Relaxed structures: Fm-3m NiSi2(111) on P63/mcm Ti5Si3(0001)

4 cells of NiSi2(111) on 1 of Ti5Si3(0001), with [1-10] along [11-20]; the film is strained by −2.1% and −2.1% in the plane and +1.8% along its normal. The learned potential PET-MAD placed the film on the substrate, for up to three pairs of terminations. DFT then relaxed up to 6 Å on each side of the interface, with the rest of the substrate held and the rest of the film rigid, and the same atoms of each slab alone.

The interface (16 Ni, 47 Si and 25 Ti atoms), relaxed in r2SCAN+rVV10:
88
Lattice="7.44 0 0 -3.72 6.4432 0 0 0 38.4" pbc="T T F"
Si 2.897 0.001 7.441
Si -1.446 2.507 7.443
Si 2.274 3.939 7.443
Ti 5.627 0.003 7.542
Ti 0.911 1.574 7.537
Ti -2.811 4.874 7.541
Ti 3.72 2.148 8.507
Ti -0.001 4.296 8.507
Si 4.505 0 9.925
Si 1.468 2.542 9.923
Si -2.252 3.9 9.925
Ti -0.922 1.597 9.962
Ti 2.799 4.844 9.963
Ti -1.875 6.442 9.96
Ti 3.72 2.148 11.195
Ti 0 4.295 11.195
Si 2.918 0 12.475
Ti 5.58 0 12.475
Ti 0.93 1.611 12.475
Si -1.459 2.527 12.475
Si 2.261 3.916 12.475
Ti -2.79 4.832 12.475
Ti 3.721 2.147 13.746
Ti 0 4.296 13.755
Ti 1.837 0.002 14.984
Ti 6.519 1.589 14.985
Si 1.442 2.541 15.046
Si -2.237 3.924 15.048
Ti 2.805 4.85 14.987
Si 0.799 6.419 15.049
Ti 3.721 2.148 16.19
Ti 0.002 4.293 16.354
Si 2.911 0.011 17.515
Si 5.976 2.515 17.516
Si 2.276 3.915 17.521
Ti 0.93 1.642 17.639
Ti -2.759 4.818 17.642
Ti 1.832 6.423 17.647
Ti 3.723 2.146 18.544
Ti -0.002 4.298 18.976
Si 0.001 0.001 19.771
Si 3.775 0.096 20.011
Si 1.916 3.127 20.003
Si 5.472 3.22 20.011
Ni -0.009 2.151 20.809
Ni -1.851 5.378 20.809
Ni 1.865 5.359 20.808
Ni 3.721 2.15 21.013
Si 1.814 1.05 21.61
Si 5.626 1.046 21.609
Si 0.002 4.296 21.644
Si 3.723 4.35 21.609
Si -0.005 2.139 23.114
Si -1.867 5.379 23.114
Si 1.87 5.371 23.113
Si 3.719 2.15 23.223
Ni 1.84 1.07 23.993
Ni 5.592 1.063 23.993
Ni -0.002 4.297 23.971
Ni 3.722 4.316 23.993
Si 3.715 0.001 24.77
Si 7.436 0.003 24.804
Si -1.861 3.224 24.769
Si 1.856 3.227 24.769
Si 1.852 1.078 26.311
Si 5.572 1.078 26.311
Si -0.008 4.3 26.311
Si 3.712 4.3 26.311
Ni 3.711 0.004 27.102
Ni 7.431 0.004 27.102
Ni 1.851 3.225 27.102
Ni 5.571 3.225 27.102
Si -0.008 2.151 27.935
Si 3.712 2.151 27.935
Si -1.868 5.373 27.935
Si 1.852 5.373 27.935
Si 3.712 0.007 29.471
Si 7.432 0.007 29.471
Si 1.852 3.228 29.471
Si 5.572 3.228 29.471
Ni -0.009 2.154 30.231
Ni 3.711 2.154 30.231
Ni -1.869 5.376 30.231
Ni 1.851 5.376 30.231
Si 1.852 1.08 31.021
Si 5.572 1.08 31.021
Si -0.008 4.302 31.021
Si 3.712 4.302 31.021

The strained slab of Fm-3m NiSi2(111) alone (16 Ni and 32 Si atoms), relaxed in r2SCAN+rVV10:
48
Lattice="7.44 0 0 -3.72 6.4432 0 0 0 24" pbc="T T F"
Si -1.847 3.215 6.591
Si 1.873 3.215 6.591
Si -3.707 6.437 6.591
Si 0.013 6.437 6.591
Ni 0.013 2.142 7.329
Ni 3.733 2.142 7.329
Ni -1.847 5.363 7.329
Ni 1.873 5.363 7.329
Si 1.873 1.067 8.063
Si 5.593 1.067 8.063
Si 0.013 4.289 8.063
Si 3.733 4.289 8.063
Si 0.009 2.143 9.611
Si 3.729 2.143 9.611
Si -1.851 5.365 9.611
Si 1.869 5.365 9.611
Ni 1.87 1.069 10.43
Ni 5.59 1.069 10.43
Ni 0.01 4.29 10.43
Ni 3.73 4.29 10.43
Si -1.848 3.215 11.233
Si 1.872 3.215 11.233
Si -3.708 6.437 11.233
Si 0.012 6.437 11.233
Si 1.868 1.069 12.76
Si 5.588 1.069 12.76
Si 0.008 4.291 12.76
Si 3.728 4.291 12.76
Ni -1.853 3.217 13.551
Ni 1.867 3.217 13.551
Ni -3.713 6.438 13.551
Ni 0.007 6.438 13.551
Si 0.008 2.143 14.384
Si 3.728 2.143 14.384
Si -1.852 5.364 14.384
Si 1.868 5.364 14.384
Si -1.852 3.22 15.921
Si 1.868 3.22 15.921
Si -3.712 6.441 15.921
Si 0.008 6.441 15.921
Ni 0.007 2.145 16.68
Ni 3.727 2.145 16.68
Ni -1.853 5.367 16.68
Ni 1.867 5.367 16.68
Si 1.868 1.071 17.471
Si 5.588 1.071 17.471
Si 0.008 4.293 17.471
Si 3.728 4.293 17.471

The interface (16 Ni, 47 Si and 25 Ti atoms), relaxed in r2SCAN+rVV10:
88
Lattice="7.44 0 0 -3.72 6.4432 0 0 0 38.4" pbc="T T F"
Ti 3.716 2.153 6.938
Si 2.938 0.02 8.091
Si 5.954 2.535 8.092
Si 2.268 3.892 8.096
Ti 5.614 0.019 8.324
Ti 0.928 1.572 8.323
Ti 4.617 4.86 8.325
Ti -0.003 4.296 9.269
Ti 3.721 2.148 9.421
Ti 1.859 0.005 10.686
Ti 6.507 1.605 10.685
Si 1.445 2.544 10.71
Si -2.24 3.919 10.711
Ti 2.797 4.831 10.686
Si 0.795 6.422 10.711
Ti 3.719 2.148 11.959
Ti -0.001 4.295 11.962
Si 2.918 0 13.235
Ti 5.58 0 13.235
Ti 0.93 1.611 13.235
Si -1.459 2.527 13.235
Si 2.261 3.916 13.235
Ti -2.79 4.832 13.235
Ti 3.72 2.149 14.516
Ti -0.001 4.296 14.519
Ti 1.83 0.008 15.746
Ti 6.519 1.583 15.744
Ti 2.811 4.855 15.744
Si 1.456 2.548 15.813
Si -2.242 3.909 15.816
Si 0.786 6.431 15.81
Ti 3.719 2.147 17.046
Ti 0 4.298 17.15
Si -1.458 2.545 18.223
Si 2.244 3.909 18.224
Si -0.787 6.435 18.229
Ti 5.579 0.053 18.302
Ti 0.976 1.589 18.305
Ti 4.606 4.805 18.31
Ti 3.722 2.153 19.602
Si 0.001 0.005 20.34
Si -1.708 3.325 20.526
Si 1.71 3.308 20.531
Si 0.012 6.275 20.531
Ni 1.842 1.105 21.317
Ni 5.569 1.054 21.317
Ni 3.756 4.307 21.318
Ni 0.005 4.302 21.535
Si -0.02 2.112 22.125
Si -1.881 5.417 22.126
Si 1.913 5.38 22.123
Si 3.721 2.156 22.171
Si 1.855 1.084 23.622
Si 5.589 1.064 23.622
Si 3.74 4.309 23.622
Si 0.008 4.3 23.742
Ni -0.002 2.13 24.503
Ni 3.728 2.153 24.484
Ni -1.866 5.393 24.504
Ni 1.891 5.376 24.503
Si 0.008 0.004 25.317
Si 3.735 0.006 25.282
Si -1.856 3.231 25.283
Si 1.865 3.22 25.282
Si 0.016 2.147 26.823
Si 3.736 2.147 26.823
Si -1.844 5.369 26.823
Si 1.876 5.369 26.823
Ni -1.844 3.22 27.614
Ni 1.876 3.22 27.614
Ni -3.704 6.442 27.614
Ni 0.016 6.442 27.614
Si 1.876 1.073 28.447
Si 5.596 1.073 28.447
Si 0.016 4.294 28.447
Si 3.736 4.294 28.447
Si 0.013 0.001 29.983
Si 3.733 0.001 29.983
Si -1.847 3.222 29.983
Si 1.873 3.222 29.983
Ni 1.873 1.074 30.742
Ni 5.593 1.074 30.742
Ni 0.013 4.295 30.742
Ni 3.733 4.295 30.742
Si 0.014 2.148 31.533
Si 3.734 2.148 31.533
Si -1.846 5.37 31.533
Si 1.874 5.37 31.533

The interface (16 Ni, 47 Si and 25 Ti atoms), relaxed in r2SCAN+rVV10:
88
Lattice="7.44 0 0 -3.72 6.4432 0 0 0 38.4" pbc="T T F"
Ti 3.717 2.154 7.103
Ti -0.004 4.294 7.102
Si 2.938 0.001 8.277
Si -1.47 2.546 8.282
Si 2.251 3.902 8.279
Ti 5.593 0.002 8.522
Ti 0.925 1.598 8.521
Ti -2.797 4.849 8.521
Ti 3.72 2.147 9.6
Ti -0.001 4.296 9.599
Ti -0.928 1.607 10.901
Si 1.461 2.529 10.941
Si -2.259 3.912 10.941
Ti 2.793 4.834 10.902
Ti -1.861 6.441 10.901
Si 0.801 6.442 10.942
Ti 3.72 2.148 12.178
Ti -0.001 4.295 12.178
Si 2.918 0 13.456
Ti 5.58 0 13.456
Ti 0.93 1.611 13.456
Si -1.459 2.527 13.456
Si 2.261 3.916 13.456
Ti -2.79 4.832 13.456
Ti 3.747 2.164 14.777
Ti -0.007 4.286 14.759
Ti -0.86 1.59 15.875
Ti 2.87 4.862 15.851
Si 0.847 6.43 15.947
Si 1.508 2.567 16.068
Ti -1.887 6.432 16.13
Si 5.198 3.851 16.177
Ti -0.033 4.469 17.395
Ti 3.686 1.835 17.51
Si 2.27 3.865 18.102
Si 5.955 2.488 18.209
Ti 2.366 6.388 18.272
Ti 0.886 1.844 18.51
Si -1.112 6.38 18.807
Ti 4.573 4.536 18.994
Si 4.504 0.448 20.234
Si -0.91 3.392 20.298
Si 0.672 0.27 20.394
Si 2.617 3.384 20.355
Ni -1.088 5.598 21.12
Ni 2.584 5.619 21.146
Ni 0.844 2.346 21.264
Ni 4.534 2.509 21.259
Si 0.777 4.542 21.931
Si 2.724 1.309 21.973
Si 6.346 1.352 21.988
Si 4.483 4.612 21.995
Si 0.807 2.408 23.514
Si 4.519 2.463 23.515
Si -1.067 5.635 23.45
Si 2.618 5.654 23.451
Ni 2.675 1.338 24.325
Ni 6.369 1.355 24.335
Ni 0.782 4.566 24.316
Ni 4.494 4.616 24.341
Si 0.795 0.299 25.138
Si 4.518 0.27 25.136
Si -1.082 3.513 25.116
Si 2.649 3.502 25.115
Si 2.649 1.365 26.657
Si 6.369 1.365 26.657
Si 0.789 4.587 26.657
Si 4.509 4.587 26.657
Ni 0.788 0.291 27.448
Ni 4.508 0.291 27.448
Ni -1.072 3.513 27.448
Ni 2.648 3.513 27.448
Si 0.789 2.439 28.281
Si 4.509 2.439 28.281
Si -1.071 5.66 28.281
Si 2.649 5.66 28.281
Si 0.789 0.294 29.817
Si 4.509 0.294 29.817
Si -1.071 3.516 29.817
Si 2.649 3.516 29.817
Ni 0.788 2.442 30.577
Ni 4.508 2.442 30.577
Ni -1.072 5.663 30.577
Ni 2.648 5.663 30.577
Si 2.649 1.367 31.368
Si 6.369 1.367 31.368
Si 0.789 4.589 31.368
Si 4.509 4.589 31.368
